Relaxed structures from a DFT study of the reaction O-H* + Sn(NMe2)4 → O-Sn(NMe2)3* + HNMe2 (first ligand exchange) on hydroxylated rutile SnO2(110), with 4.7 terminal OH and 4.7 bridging OH per nm²

They can include metastable forms and reference structures, such as a clean host or a free molecule. Learned potentials proposed many of the starting structures, and made any amorphous part.

A slab (C8H48N4O108Sn49), relaxed in r2SCAN+rVV10 with the first 90 atoms held:
217
Lattice="11.7086 0 0 4.0184 10.9974 0 0 0 35" pbc="T T F"
H 0.828 0.143 6.003
H 3.453 1.976 6.006
H 6.062 3.806 6
H 8.692 5.643 6.003
H 11.317 7.475 6.007
H 13.927 9.304 6.001
O 2.922 1.295 6.444
O 5.537 3.125 6.444
O 8.164 4.962 6.444
O 10.786 6.794 6.445
O 13.402 8.622 6.445
O 4.319 10.459 6.444
H 6.565 1.755 6.693
H 9.187 3.588 6.692
H 11.807 5.422 6.694
H 2.718 7.256 6.695
H 5.341 9.089 6.694
H 7.963 10.921 6.693
O 7.095 1.01 7.107
O 9.716 2.843 7.107
O 12.337 4.676 7.109
O 3.249 6.51 7.108
O 5.871 8.343 7.108
O 8.492 10.176 7.108
O 9.669 0.12 8.24
O 12.29 1.953 8.241
O 3.202 3.786 8.242
O 5.824 5.618 8.24
O 8.445 7.452 8.241
O 11.066 9.284 8.242
Sn 2.659 1.777 8.392
Sn 5.279 3.61 8.392
Sn 7.901 5.443 8.391
Sn 10.522 7.275 8.392
Sn 13.143 9.109 8.392
Sn 4.056 10.942 8.392
Sn 8.5 1.793 8.464
Sn 11.122 3.626 8.466
Sn 2.034 5.459 8.466
Sn 4.655 7.292 8.465
Sn 7.277 9.125 8.466
Sn 9.898 10.958 8.466
O 4.719 1.633 8.638
O 7.339 3.466 8.635
O 9.961 5.299 8.638
O 12.582 7.132 8.638
O 3.494 8.965 8.635
O 6.116 10.798 8.637
O 7.262 0.776 9.745
O 9.883 2.609 9.745
O 12.504 4.442 9.746
O 3.417 6.274 9.746
O 6.038 8.107 9.745
O 8.659 9.94 9.746
O 11.658 0.071 10.449
O 2.571 1.904 10.45
O 5.192 3.738 10.449
O 7.813 5.57 10.449
O 10.434 7.403 10.45
O 13.056 9.236 10.45
Sn 1.314 0.911 11.747
O 5.114 1.058 11.712
Sn 3.936 2.744 11.747
O 7.735 2.891 11.712
Sn 6.556 4.577 11.747
O 10.356 4.724 11.713
Sn 9.178 6.41 11.747
O 12.977 6.557 11.713
Sn 11.799 8.243 11.747
O 3.89 8.39 11.713
Sn 14.42 10.076 11.748
O 6.511 10.223 11.714
Sn 7.173 0.904 11.802
Sn 9.794 2.737 11.802
Sn 12.415 4.57 11.802
Sn 3.328 6.403 11.802
Sn 5.949 8.236 11.802
Sn 8.57 10.069 11.802
O 9.226 0.759 11.857
O 11.847 2.592 11.857
O 2.76 4.425 11.858
O 5.381 6.258 11.858
O 8.002 8.091 11.858
O 10.623 9.924 11.857
O 2.657 1.782 13.054
O 5.278 3.615 13.054
O 7.899 5.448 13.054
O 10.52 7.28 13.054
O 13.141 9.114 13.054
O 4.054 10.947 13.054
O 7.123 0.967 13.845
O 9.745 2.806 13.844
O 12.369 4.64 13.845
O 3.287 6.471 13.848
O 5.909 8.3 13.853
O 8.522 10.128 13.852
O 12.263 1.996 15.049
Sn 11.7 0.015 15.103
O 9.644 0.165 15.051
Sn 2.609 1.847 15.103
Sn 8.464 1.843 15.144
Sn 5.228 3.68 15.101
Sn 11.089 3.677 15.147
O 3.175 3.829 15.055
Sn 7.85 5.513 15.096
O 5.796 5.659 15.059
Sn 10.475 7.348 15.095
O 8.42 7.493 15.061
Sn 13.098 9.183 15.1
O 11.044 9.329 15.058
Sn 5.84 0.008 15.154
O 4.667 1.697 15.183
O 7.285 3.527 15.18
O 9.91 5.361 15.181
Sn 13.713 5.514 15.15
O 12.535 7.197 15.179
Sn 4.627 7.347 15.159
O 3.445 9.028 15.181
Sn 7.244 9.174 15.176
O 6.066 10.859 15.182
O 7.198 0.867 16.444
O 9.821 2.691 16.442
O 12.45 4.525 16.443
O 3.359 6.367 16.456
O 5.967 8.198 16.472
O 8.597 10.041 16.467
O 7.769 5.608 17.148
O 10.412 7.453 17.144
O 11.634 0.116 17.156
O 2.532 1.944 17.157
O 5.143 3.779 17.164
O 13.043 9.289 17.159
O 5.066 1.109 18.337
O 7.682 2.95 18.294
O 10.303 4.785 18.282
O 12.928 6.615 18.279
Sn 3.89 2.776 18.446
Sn 6.518 4.619 18.428
Sn 9.147 6.455 18.411
Sn 11.774 8.292 18.42
O 3.861 8.448 18.354
Sn 14.405 10.126 18.448
O 6.469 10.276 18.355
Sn 1.283 0.951 18.459
Sn 7.129 0.968 18.496
Sn 9.748 2.801 18.494
Sn 12.371 4.636 18.494
Sn 3.284 6.472 18.513
O 7.995 8.11 18.548
Sn 5.917 8.303 18.549
Sn 8.532 10.128 18.541
O 9.191 0.796 18.636
O 11.808 2.647 18.624
O 2.738 4.473 18.65
O 10.629 9.966 18.613
O 5.348 6.275 18.655
O 2.618 1.829 19.752
O 5.31 3.562 19.817
O 7.923 5.417 19.792
O 10.547 7.251 19.785
O 13.178 9.061 19.808
O 4.021 10.996 19.755
H 5.849 2.809 20.191
H 8.456 4.675 20.194
H 11.078 6.509 20.189
H 13.705 8.29 20.178
O 6.917 1.405 20.477
O 9.481 3.251 20.467
O 12.085 5.077 20.466
O 2.96 6.871 20.482
O 5.924 8.478 20.548
O 8.451 10.253 20.532
H 2.726 1.644 20.809
H 8.85 2.61 20.828
H 11.43 4.453 20.812
H 2.327 6.217 20.815
H 7.818 9.569 20.801
H 4.095 10.88 20.835
H 6.397 0.696 20.88
H 5.517 7.675 20.898
H 9.669 0.413 21.771
H 2.786 3.771 21.825
H 14.384 9.188 22.01
H 10.744 1.768 22.095
H 1.19 3.107 22.141
H 4.728 2.496 22.162
N 2.784 1.719 22.272
N 15.642 10.847 22.272
H 4.643 0.745 22.404
C 10.478 0.762 22.422
H 4.338 8.784 22.441
C 2.232 3.074 22.462
C 3.522 9.478 22.635
C 4.197 1.697 22.688
H 7.324 8.281 22.761
H 8.331 9.729 22.841
Sn 1.632 0.355 23.37
C 7.711 9.06 23.433
H 10.101 0.791 23.45
H 2.302 3.413 23.501
H 14.917 9.408 23.684
H 4.319 1.867 23.765
N 6.66 9.784 24.13
H 11.321 2.578 24.173
H 8.356 8.576 24.177
H 5.457 8.051 24.479
C 5.899 8.908 25.007
N 1.003 1.266 25.07
C 11.85 2.429 25.113
H 12.412 3.352 25.325
H 5.094 9.454 25.506
H 6.563 8.508 25.784
H 11.095 2.321 25.905
H 2.512 0.326 26.195
C 1.815 1.161 26.268
H 2.399 2.077 26.452
H 1.179 1 27.15

A slab (C6H41N3O108Sn49), relaxed in r2SCAN+rVV10 with the first 90 atoms held:
207
Lattice="11.7086 0 0 4.0184 10.9974 0 0 0 35" pbc="T T F"
H 0.828 0.143 6.003
H 3.453 1.976 6.006
H 6.062 3.806 6
H 8.692 5.643 6.003
H 11.317 7.475 6.007
H 13.927 9.304 6.001
O 2.922 1.295 6.444
O 5.537 3.125 6.444
O 8.164 4.962 6.444
O 10.786 6.794 6.445
O 13.402 8.622 6.445
O 4.319 10.459 6.444
H 6.565 1.755 6.693
H 9.187 3.588 6.692
H 11.807 5.422 6.694
H 2.718 7.256 6.695
H 5.341 9.089 6.694
H 7.963 10.921 6.693
O 7.095 1.01 7.107
O 9.716 2.843 7.107
O 12.337 4.676 7.109
O 3.249 6.51 7.108
O 5.871 8.343 7.108
O 8.492 10.176 7.108
O 9.669 0.12 8.24
O 12.29 1.953 8.241
O 3.202 3.786 8.242
O 5.824 5.619 8.24
O 8.445 7.452 8.241
O 11.066 9.284 8.242
Sn 2.659 1.777 8.392
Sn 5.279 3.61 8.392
Sn 7.901 5.443 8.391
Sn 10.522 7.275 8.392
Sn 13.143 9.109 8.392
Sn 4.056 10.942 8.392
Sn 8.5 1.793 8.464
Sn 11.122 3.626 8.466
Sn 2.034 5.459 8.466
Sn 4.655 7.292 8.465
Sn 7.277 9.125 8.466
Sn 9.898 10.958 8.466
O 4.719 1.633 8.638
O 7.339 3.466 8.635
O 9.961 5.299 8.638
O 12.582 7.132 8.639
O 3.494 8.965 8.635
O 6.116 10.798 8.637
O 7.262 0.776 9.745
O 9.883 2.609 9.745
O 12.504 4.442 9.746
O 3.417 6.274 9.745
O 6.038 8.107 9.745
O 8.659 9.94 9.746
O 11.658 0.071 10.449
O 2.571 1.904 10.45
O 5.192 3.738 10.449
O 7.813 5.571 10.449
O 10.434 7.403 10.45
O 13.055 9.236 10.45
Sn 1.314 0.911 11.747
O 5.114 1.058 11.712
Sn 3.936 2.744 11.747
O 7.735 2.891 11.712
Sn 6.556 4.577 11.747
O 10.356 4.724 11.713
Sn 9.178 6.41 11.747
O 12.977 6.557 11.713
Sn 11.799 8.243 11.747
O 3.89 8.39 11.713
Sn 14.42 10.076 11.748
O 6.511 10.223 11.714
Sn 7.173 0.905 11.802
Sn 9.794 2.737 11.802
Sn 12.415 4.57 11.802
Sn 3.328 6.403 11.802
Sn 5.949 8.236 11.802
Sn 8.57 10.069 11.802
O 9.226 0.759 11.857
O 11.847 2.592 11.857
O 2.76 4.425 11.857
O 5.381 6.258 11.858
O 8.002 8.091 11.858
O 10.623 9.924 11.857
O 2.657 1.782 13.054
O 5.278 3.615 13.054
O 7.899 5.448 13.054
O 10.52 7.281 13.055
O 13.141 9.114 13.055
O 4.054 10.947 13.054
O 7.127 0.984 13.844
O 9.74 2.811 13.848
O 12.366 4.647 13.846
O 5.901 8.292 13.847
O 8.525 10.129 13.84
O 3.284 6.464 13.851
O 9.636 0.167 15.038
O 12.266 2.001 15.04
Sn 5.851 0.015 15.125
Sn 11.696 0.017 15.098
Sn 2.605 1.847 15.11
Sn 5.223 3.677 15.109
Sn 11.089 3.678 15.148
O 3.171 3.826 15.058
Sn 7.85 5.515 15.095
O 5.793 5.654 15.064
Sn 10.478 7.351 15.096
O 8.421 7.496 15.055
Sn 7.237 9.172 15.145
Sn 13.101 9.186 15.112
O 11.047 9.333 15.054
O 4.664 1.692 15.187
Sn 8.466 1.845 15.162
O 7.283 3.528 15.196
O 9.91 5.366 15.19
Sn 13.711 5.514 15.157
O 12.537 7.201 15.189
Sn 4.619 7.34 15.16
O 3.445 9.023 15.174
O 6.071 10.858 15.169
O 12.449 4.527 16.446
O 8.611 10.036 16.42
O 7.181 0.863 16.456
O 9.826 2.695 16.45
O 3.362 6.357 16.468
O 5.98 8.183 16.454
O 11.625 0.122 17.12
O 7.765 5.63 17.147
O 10.414 7.477 17.149
O 2.528 1.939 17.18
O 5.123 3.763 17.177
O 13.047 9.312 17.18
O 7.681 2.953 18.29
O 10.297 4.788 18.274
O 12.929 6.619 18.275
O 6.477 10.262 18.273
O 5.059 1.098 18.394
Sn 6.519 4.617 18.413
Sn 9.157 6.458 18.41
Sn 11.787 8.304 18.433
O 3.872 8.441 18.355
Sn 8.522 10.127 18.444
Sn 1.26 0.937 18.468
Sn 7.129 0.975 18.515
Sn 3.863 2.768 18.49
Sn 9.755 2.795 18.507
Sn 12.36 4.65 18.496
Sn 3.283 6.473 18.532
Sn 5.91 8.303 18.519
Sn 14.435 10.149 18.491
O 9.179 0.804 18.624
O 11.822 2.667 18.637
O 8.014 8.128 18.562
O 2.725 4.465 18.677
O 5.359 6.286 18.674
O 10.585 9.964 18.686
O 0.022 0 19.739
O 2.675 1.699 19.836
O 5.31 3.593 19.796
O 7.923 5.426 19.787
O 10.55 7.256 19.79
O 13.165 9.079 19.818
H 8.455 4.685 20.193
H 11.08 6.513 20.199
H 13.692 8.328 20.223
H 5.795 2.877 20.274
O 6.962 1.432 20.497
O 9.487 3.261 20.47
O 12.073 5.089 20.468
O 2.953 6.897 20.485
O 6.056 8.589 20.527
O 8.129 10.25 20.501
H 7.478 9.498 20.646
H 8.868 2.61 20.838
H 11.425 4.466 20.829
H 2.34 6.237 20.843
H 6.784 0.648 21.03
H 5.89 7.761 20.992
H 0.777 0.098 21.132
H 2.465 3.743 21.345
H 12.309 2.391 21.445
Sn 3.344 0.818 21.652
H 3.96 4.621 21.657
N 1.195 0.462 22.034
C 3.277 3.865 22.06
C 12.182 1.727 22.297
N 3.969 2.616 22.3
H 8.894 9.069 22.338
H 11.117 1.523 22.417
H 5.861 3.475 22.626
H 5.53 9.558 22.878
H 2.849 4.263 22.995
H 3.877 10.189 23.041
C 5.155 2.785 23.11
C 4.938 10.45 23.073
H 0.864 2.203 23.198
H 5.66 1.832 23.267
C 8.553 9.414 23.31
N 8.109 10.79 23.264
H 7.766 8.726 23.667
H 9.395 9.318 24.01
H 4.91 3.207 24.097
H 5.184 10.846 24.056
H 3.379 1.302 24.545
C 3.809 0.299 24.588
H 7.128 10.648 25.141
H 4.727 0.361 25.193

A slab (C6H41N3O108Sn49), relaxed in r2SCAN+rVV10 with the first 90 atoms held:
207
Lattice="11.7086 0 0 4.0184 10.9974 0 0 0 35" pbc="T T F"
H 0.828 0.143 6.003
H 3.453 1.976 6.006
H 6.062 3.806 6
H 8.692 5.643 6.003
H 11.317 7.475 6.007
H 13.927 9.304 6.001
O 2.922 1.295 6.444
O 5.537 3.125 6.444
O 8.164 4.962 6.444
O 10.786 6.794 6.445
O 13.402 8.622 6.445
O 4.319 10.459 6.444
H 6.565 1.755 6.693
H 9.187 3.588 6.692
H 11.807 5.422 6.694
H 2.718 7.256 6.695
H 5.341 9.089 6.694
H 7.963 10.921 6.693
O 7.095 1.01 7.107
O 9.716 2.843 7.107
O 12.337 4.676 7.109
O 3.249 6.51 7.108
O 5.871 8.343 7.108
O 8.492 10.176 7.108
O 9.669 0.12 8.24
O 12.29 1.953 8.241
O 3.202 3.786 8.242
O 5.824 5.619 8.24
O 8.445 7.452 8.241
O 11.066 9.284 8.242
Sn 2.659 1.777 8.392
Sn 5.279 3.61 8.392
Sn 7.901 5.443 8.391
Sn 10.522 7.275 8.392
Sn 13.143 9.109 8.392
Sn 4.056 10.942 8.392
Sn 8.5 1.793 8.464
Sn 11.122 3.626 8.466
Sn 2.034 5.459 8.466
Sn 4.655 7.292 8.465
Sn 7.277 9.125 8.466
Sn 9.898 10.958 8.466
O 4.719 1.633 8.638
O 7.339 3.466 8.635
O 9.961 5.299 8.638
O 12.582 7.132 8.639
O 3.494 8.965 8.635
O 6.116 10.798 8.637
O 7.262 0.776 9.745
O 9.883 2.609 9.745
O 12.504 4.442 9.746
O 3.417 6.274 9.745
O 6.038 8.107 9.745
O 8.659 9.94 9.746
O 11.658 0.071 10.449
O 2.571 1.904 10.45
O 5.192 3.738 10.449
O 7.813 5.571 10.449
O 10.434 7.403 10.45
O 13.055 9.236 10.45
Sn 1.314 0.911 11.747
O 5.114 1.058 11.712
Sn 3.936 2.744 11.747
O 7.735 2.891 11.712
Sn 6.556 4.577 11.747
O 10.356 4.724 11.713
Sn 9.178 6.41 11.747
O 12.977 6.557 11.713
Sn 11.799 8.243 11.747
O 3.89 8.39 11.713
Sn 14.42 10.076 11.748
O 6.511 10.223 11.714
Sn 7.173 0.905 11.802
Sn 9.794 2.737 11.802
Sn 12.415 4.57 11.802
Sn 3.328 6.403 11.802
Sn 5.949 8.236 11.802
Sn 8.57 10.069 11.802
O 9.226 0.759 11.857
O 11.847 2.592 11.857
O 2.76 4.425 11.857
O 5.381 6.258 11.858
O 8.002 8.091 11.858
O 10.623 9.924 11.857
O 2.657 1.782 13.054
O 5.278 3.615 13.054
O 7.899 5.448 13.054
O 10.52 7.281 13.055
O 13.141 9.114 13.055
O 4.054 10.947 13.054
O 7.119 0.978 13.848
O 9.745 2.815 13.846
O 3.28 6.459 13.847
O 5.903 8.296 13.84
O 8.525 10.148 13.844
O 12.372 4.631 13.851
O 9.645 0.169 15.041
O 11.033 9.331 15.038
Sn 11.692 0.015 15.11
Sn 2.601 1.845 15.11
Sn 8.468 1.846 15.148
O 12.259 1.994 15.058
Sn 5.229 3.682 15.095
O 3.172 3.822 15.064
Sn 7.857 5.519 15.096
O 5.8 5.664 15.055
Sn 4.615 7.339 15.145
Sn 10.48 7.353 15.112
O 8.426 7.5 15.053
Sn 7.248 9.18 15.125
Sn 13.093 9.182 15.098
Sn 5.845 0.013 15.162
O 4.662 1.695 15.196
O 7.289 3.533 15.189
Sn 11.09 3.681 15.157
O 9.915 5.368 15.188
Sn 13.707 5.507 15.16
O 12.532 7.19 15.174
O 3.45 9.026 15.169
O 6.061 10.857 15.186
O 9.828 2.694 16.445
O 5.989 8.204 16.421
O 7.205 0.862 16.45
O 12.449 4.524 16.468
O 3.359 6.351 16.455
O 8.578 10.027 16.455
O 5.144 3.798 17.147
O 7.792 5.645 17.149
O 13.022 9.287 17.12
O 11.615 0.107 17.18
O 2.501 1.93 17.177
O 10.426 7.479 17.18
O 5.06 1.12 18.288
O 7.676 2.955 18.274
O 10.307 4.786 18.275
O 3.856 8.43 18.274
Sn 3.898 2.784 18.412
Sn 6.536 4.625 18.41
Sn 9.165 6.471 18.433
O 12.959 6.609 18.356
Sn 5.9 8.295 18.445
O 6.456 10.263 18.395
Sn 1.242 0.935 18.491
Sn 7.133 0.963 18.507
Sn 9.739 2.817 18.496
Sn 12.37 4.64 18.532
Sn 3.289 6.47 18.52
Sn 11.813 8.316 18.491
Sn 8.527 10.14 18.514
Sn 14.365 10.102 18.466
O 9.201 0.834 18.636
O 5.392 6.296 18.562
O 10.576 9.969 18.623
O 11.812 2.632 18.678
O 2.738 4.453 18.673
O 7.964 8.132 18.686
O 13.127 9.166 19.738
O 2.69 1.76 19.796
O 5.301 3.593 19.786
O 7.929 5.423 19.79
O 10.544 7.246 19.818
O 4.07 10.864 19.836
H 5.833 2.853 20.192
H 8.459 4.68 20.199
H 11.071 6.494 20.223
H 3.175 1.044 20.274
O 6.865 1.428 20.469
O 9.453 3.258 20.468
O 12.038 5.063 20.485
O 3.435 6.755 20.528
O 5.507 8.419 20.501
O 8.362 10.6 20.495
H 4.857 7.666 20.645
H 6.244 0.777 20.836
H 8.805 2.634 20.83
H 11.423 4.404 20.841
H 3.28 5.924 20.991
H 8.178 9.818 21.03
H 13.865 9.285 21.127
H 11.566 1.917 21.349
H 9.693 0.583 21.451
H 1.355 2.786 21.668
Sn 4.73 9.98 21.652
N 14.286 9.643 22.032
C 12.378 2.029 22.065
N 1.359 0.776 22.292
H 6.218 7.213 22.345
C 13.577 10.913 22.3
H 12.508 10.718 22.417
H 3.252 1.623 22.637
H 2.871 7.733 22.863
H 11.953 2.421 23.003
H 12.936 8.381 23.028
C 2.541 0.932 23.111
C 13.999 8.629 23.064
H 9.951 0.383 23.204
C 5.886 7.567 23.318
N 5.461 8.949 23.267
H 7.058 10.972 23.262
H 5.092 6.891 23.683
H 6.731 7.463 24.013
H 2.293 1.346 24.101
H 14.248 9.016 24.051
H 4.764 10.471 24.542
C 5.181 9.462 24.589
H 4.471 8.825 25.142
H 6.097 9.514 25.197

A slab (C6H41N3O108Sn49), relaxed in r2SCAN+rVV10 with the first 90 atoms held:
207
Lattice="11.7086 0 0 4.0184 10.9974 0 0 0 35" pbc="T T F"
H 0.828 0.143 6.003
H 3.453 1.976 6.006
H 6.062 3.806 6
H 8.692 5.643 6.003
H 11.317 7.475 6.007
H 13.927 9.304 6.001
O 2.922 1.295 6.444
O 5.537 3.125 6.444
O 8.164 4.962 6.444
O 10.786 6.794 6.445
O 13.402 8.622 6.445
O 4.319 10.459 6.444
H 6.565 1.755 6.693
H 9.187 3.588 6.692
H 11.807 5.422 6.694
H 2.718 7.256 6.695
H 5.341 9.089 6.694
H 7.963 10.921 6.693
O 7.095 1.01 7.107
O 9.716 2.843 7.107
O 12.337 4.676 7.109
O 3.249 6.51 7.108
O 5.871 8.343 7.108
O 8.492 10.176 7.108
O 9.669 0.12 8.24
O 12.29 1.953 8.241
O 3.202 3.786 8.242
O 5.824 5.619 8.24
O 8.445 7.452 8.241
O 11.066 9.284 8.242
Sn 2.659 1.777 8.392
Sn 5.279 3.61 8.392
Sn 7.901 5.443 8.391
Sn 10.522 7.275 8.392
Sn 13.143 9.109 8.392
Sn 4.056 10.942 8.392
Sn 8.5 1.793 8.464
Sn 11.122 3.626 8.466
Sn 2.034 5.459 8.466
Sn 4.655 7.292 8.465
Sn 7.277 9.125 8.466
Sn 9.898 10.958 8.466
O 4.719 1.633 8.638
O 7.339 3.466 8.635
O 9.961 5.299 8.638
O 12.582 7.132 8.639
O 3.494 8.965 8.635
O 6.116 10.798 8.637
O 7.262 0.776 9.745
O 9.883 2.609 9.745
O 12.504 4.442 9.746
O 3.417 6.274 9.745
O 6.038 8.107 9.745
O 8.659 9.94 9.746
O 11.658 0.071 10.449
O 2.571 1.904 10.45
O 5.192 3.738 10.449
O 7.813 5.571 10.449
O 10.434 7.403 10.45
O 13.055 9.236 10.45
Sn 1.314 0.911 11.747
O 5.114 1.058 11.712
Sn 3.936 2.744 11.747
O 7.735 2.891 11.712
Sn 6.556 4.577 11.747
O 10.356 4.724 11.713
Sn 9.178 6.41 11.747
O 12.977 6.557 11.713
Sn 11.799 8.243 11.747
O 3.89 8.39 11.713
Sn 14.42 10.076 11.748
O 6.511 10.223 11.714
Sn 7.173 0.905 11.802
Sn 9.794 2.737 11.802
Sn 12.415 4.57 11.802
Sn 3.328 6.403 11.802
Sn 5.949 8.236 11.802
Sn 8.57 10.069 11.802
O 9.226 0.759 11.857
O 11.847 2.592 11.857
O 2.76 4.425 11.857
O 5.381 6.258 11.858
O 8.002 8.091 11.858
O 10.623 9.924 11.857
O 2.657 1.782 13.054
O 5.278 3.615 13.054
O 7.899 5.448 13.054
O 10.52 7.281 13.055
O 13.141 9.114 13.055
O 4.054 10.947 13.054
O 7.118 0.979 13.849
O 9.745 2.814 13.846
O 12.372 4.631 13.85
O 3.281 6.459 13.846
O 5.904 8.297 13.839
O 8.524 10.149 13.844
O 9.644 0.169 15.039
O 11.033 9.331 15.037
Sn 11.692 0.014 15.11
Sn 2.603 1.844 15.108
Sn 8.467 1.845 15.149
O 12.26 1.993 15.06
Sn 5.229 3.682 15.096
O 3.173 3.821 15.062
Sn 7.857 5.519 15.096
O 5.8 5.663 15.054
Sn 4.616 7.338 15.144
Sn 10.481 7.354 15.114
O 8.427 7.5 15.054
Sn 7.249 9.18 15.125
Sn 13.093 9.182 15.101
Sn 5.846 0.012 15.162
O 4.662 1.695 15.197
O 7.289 3.533 15.19
Sn 11.09 3.68 15.156
O 9.916 5.368 15.189
Sn 13.707 5.507 15.158
O 12.533 7.19 15.174
O 3.449 9.025 15.168
O 6.061 10.857 15.189
O 9.828 2.693 16.445
O 5.992 8.201 16.419
O 7.204 0.86 16.453
O 12.45 4.523 16.464
O 3.36 6.348 16.451
O 8.58 10.028 16.456
O 5.144 3.794 17.148
O 7.793 5.645 17.148
O 13.02 9.292 17.125
O 11.611 0.106 17.178
O 2.506 1.932 17.177
O 10.429 7.485 17.182
O 5.058 1.117 18.302
O 7.675 2.954 18.271
O 10.308 4.787 18.272
O 12.958 6.608 18.346
O 3.856 8.429 18.264
Sn 3.898 2.785 18.417
Sn 6.537 4.625 18.41
Sn 9.168 6.473 18.43
Sn 5.899 8.291 18.442
O 6.456 10.262 18.389
Sn 1.243 0.939 18.476
Sn 7.135 0.962 18.511
Sn 9.739 2.818 18.496
Sn 12.368 4.643 18.527
Sn 3.289 6.469 18.515
Sn 11.82 8.319 18.502
Sn 8.526 10.136 18.516
Sn 14.368 10.1 18.475
O 9.204 0.834 18.642
O 5.39 6.292 18.556
O 10.576 9.969 18.638
O 11.814 2.636 18.672
O 2.735 4.449 18.672
O 7.965 8.131 18.687
O 2.687 1.751 19.803
O 5.303 3.592 19.787
O 7.93 5.425 19.787
O 10.545 7.247 19.82
O 13.14 9.161 19.753
O 4.089 10.875 19.832
H 5.836 2.853 20.195
H 8.459 4.68 20.196
H 11.073 6.494 20.223
H 3.185 1.034 20.265
O 6.879 1.435 20.473
O 9.444 3.269 20.464
O 12.04 5.077 20.48
O 3.415 6.749 20.517
O 5.51 8.412 20.487
O 8.331 10.578 20.505
H 4.865 7.668 20.666
H 8.808 2.637 20.831
H 11.428 4.42 20.843
H 6.275 0.779 20.855
H 3.168 5.943 20.983
H 8.237 9.781 21.039
H 14.038 9.149 21.153
H 11.38 1.919 21.392
H 9.669 0.405 21.475
H 1.2 2.791 21.523
Sn 4.834 10.039 21.632
C 12.233 2.102 22.042
N 14.443 9.52 22.05
H 7.006 7.797 22.137
C 13.638 10.733 22.332
N 1.193 0.871 22.406
H 12.595 10.449 22.483
H 3.087 1.795 22.556
H 11.864 2.611 22.946
H 3.2 7.655 22.913
H 13.193 8.126 23.003
C 2.434 1.11 23.114
C 6.831 8.173 23.143
C 14.223 8.481 23.078
H 10.003 0.24 23.219
N 5.629 8.98 23.203
H 2.979 0.179 23.273
H 7.726 8.73 23.475
H 6.74 7.304 23.81
H 2.241 1.563 24.097
H 14.394 8.898 24.069
C 5.383 9.454 24.547
H 4.577 10.19 24.569
H 6.266 9.934 24.999
H 5.101 8.618 25.205
